Relaxed crystal structures

Sc11Mg9Ni4 (Cmmm), relaxed in r2SCAN:
{"group": "Cmmm", "cell": {"a": 14.102, "b": 21.1, "c": 3.333}, "sites": [["Sc", "2a", 0, 0, 0], ["Sc", "4g", 0.3139, 0, 0], ["Sc", "4i", 0, 0.151, 0], ["Sc", "4i", 0, 0.3713, 0], ["Sc", "8p", 0.2446, 0.3345, 0], ["Mg", "2c", 0.5, 0, 0.5], ["Mg", "8q", 0.1069, 0.2563, 0.5], ["Mg", "8q", 0.1503, 0.071, 0.5], ["Ni", "8q", 0.1461, 0.4001, 0.5]]}

Fe3GaSi2 (P4/mmm), relaxed in r2SCAN:
{"group": "P4/mmm", "cell": {"a": 2.753, "c": 8.405}, "sites": [["Ga", "1a", 0, 0, 0], ["Fe", "2h", 0.5, 0.5, 0.1824], ["Si", "2g", 0, 0, 0.3358], ["Fe", "1d", 0.5, 0.5, 0.5]]}

Gd2Ni3 (Cmce), relaxed in r2SCAN:
{"group": "Cmce", "cell": {"a": 5.055, "b": 9.238, "c": 7.506}, "sites": [["Gd", "8f", 0, 0.1582, 0.4037], ["Ni", "4a", 0, 0, 0], ["Ni", "8e", 0.25, 0.4075, 0.25]]}

CeCoIn5 (P4/mmm), relaxed in r2SCAN:
{"group": "P4/mmm", "cell": {"a": 4.635, "c": 7.492}, "sites": [["Ce", "1a", 0, 0, 0], ["Co", "1b", 0, 0, 0.5], ["In", "1c", 0.5, 0.5, 0], ["In", "4i", 0, 0.5, 0.3089]]}

Fe3Ga2Si2 (I4/mmm), relaxed in r2SCAN:
{"group": "I4/mmm", "cell": {"a": 2.737, "c": 22.113}, "sites": [["Fe", "2a", 0, 0, 0], ["Fe", "4e", 0, 0, 0.1234], ["Ga", "4e", 0, 0, 0.3054], ["Si", "4e", 0, 0, 0.4372]]}
